Relaxed surfaces of CdSrCa2O4 (R-3m)

Miller indices refer to the conventional cell with roughly a = 3.4 Å, c = 33.6 Å. A slab's termination, or an adsorbate's site, needn't be the most stable one. Unless it was free, the lattice is the bulk crystal's, which may come from another functional.

A (01-18) slab (10 Ca, 5 Cd, 20 O and 5 Sr atoms), relaxed in r2SCAN:
40
Lattice="3.4505 0 0 0 13.6809 0 0 0 25.2951" pbc="T T F"
Sr 1.725 5.143 7.63
O 0 3.246 7.699
Ca 1.725 1.524 7.769
O 0 6.972 7.848
Ca 1.725 8.636 7.919
O 0 10.286 7.934
O 0 13.53 7.857
Cd 1.725 11.896 7.952
O 1.725 1.507 10.117
Sr 0 3.369 10.151
O 1.725 5.198 10.166
Ca 0 6.872 10.231
O 1.725 8.524 10.243
Ca 0 13.492 10.201
Cd 0 10.189 10.288
O 1.725 11.854 10.306
Sr 1.725 1.619 12.648
O 0 6.798 12.623
Cd 1.725 8.459 12.648
Ca 1.725 11.772 12.641
O 0 13.462 12.62
O 0 3.457 12.675
Ca 1.725 5.147 12.654
O 0 10.121 12.672
O 1.725 5.065 14.989
Cd 0 6.73 15.007
Ca 0 3.427 15.094
O 1.725 8.395 15.052
Ca 0 10.047 15.064
O 1.725 11.721 15.129
Sr 0 13.55 15.144
O 1.725 1.731 15.178
Cd 1.725 5.023 17.344
O 0 3.389 17.438
O 0 6.633 17.361
Ca 1.725 8.283 17.376
O 0 9.947 17.447
Ca 1.725 1.714 17.526
O 0 13.673 17.596
Sr 1.725 11.776 17.665

A (0 1 -1 11) slab (20 Ca, 10 Cd, 40 O and 10 Sr atoms), relaxed in r2SCAN:
80
Lattice="6.9009 0 0 1.7252 15.6115 0 0 0 26.043" pbc="T T F"
Cd 6.901 0.455 7.918
O 1.625 1.817 8.024
O 5.275 1.817 8.024
Ca 3.45 3.194 8.133
Ca 6.901 3.457 8.205
O 1.732 5.059 8.405
O 5.168 5.059 8.404
Sr 3.451 6.846 8.591
Sr 6.901 6.897 8.607
O 1.726 8.649 9.107
O 5.174 8.644 9.108
Ca 3.449 10.239 9.425
Ca 6.903 10.249 9.434
O 5.176 11.844 9.705
O 1.724 11.898 9.709
O 1.726 15.064 9.933
Cd 3.492 13.418 9.987
Cd 6.86 13.42 9.988
O 5.176 15.002 10.22
Ca 1.8 1.144 10.259
Ca 5.101 1.145 10.259
O 3.45 2.82 10.489
O 6.901 2.866 10.54
Sr 1.737 4.68 10.822
Sr 5.164 4.68 10.822
O 3.45 6.491 11.148
O 6.901 6.493 11.107
Ca 1.73 8.129 11.426
Ca 5.171 8.13 11.425
O 3.449 9.78 11.699
O 6.902 9.775 11.705
Cd 1.727 11.412 12.019
Cd 5.173 11.405 12.025
O 3.438 13.063 12.3
O 6.914 13.061 12.3
Ca 1.725 14.692 12.469
Ca 5.176 14.688 12.508
O 1.711 0.738 12.674
O 5.19 0.738 12.674
Sr 3.45 2.567 13.046
Sr 6.901 2.558 12.998
O 1.74 4.387 13.369
O 5.161 4.387 13.369
Ca 6.901 6.049 13.535
Ca 3.45 6.045 13.574
O 1.738 7.674 13.743
O 5.163 7.676 13.743
Cd 3.448 9.325 14.024
Cd 6.903 9.332 14.018
O 1.727 10.957 14.344
O 5.174 10.962 14.338
Ca 3.446 12.608 14.617
Ca 6.906 12.607 14.618
O 1.725 14.246 14.895
O 5.176 14.244 14.936
Sr 1.713 0.446 15.221
Sr 5.188 0.445 15.221
O 3.451 2.259 15.503
O 6.901 2.305 15.554
Ca 1.65 3.981 15.785
Ca 5.25 3.98 15.784
O 6.901 5.735 15.823
O 3.45 5.673 16.11
Cd 1.684 7.319 16.056
Cd 5.217 7.317 16.055
O 3.451 8.839 16.334
O 6.901 8.893 16.338
Ca 1.727 10.498 16.618
Ca 5.174 10.488 16.609
O 3.45 12.088 16.936
O 6.902 12.093 16.935
Sr 5.176 13.84 17.436
Sr 1.725 13.891 17.452
O 1.718 0.066 17.638
O 5.183 0.066 17.639
Ca 3.451 1.668 17.838
Ca 6.901 1.932 17.91
O 1.825 3.309 18.019
O 5.076 3.309 18.019
Cd 3.45 4.67 18.125
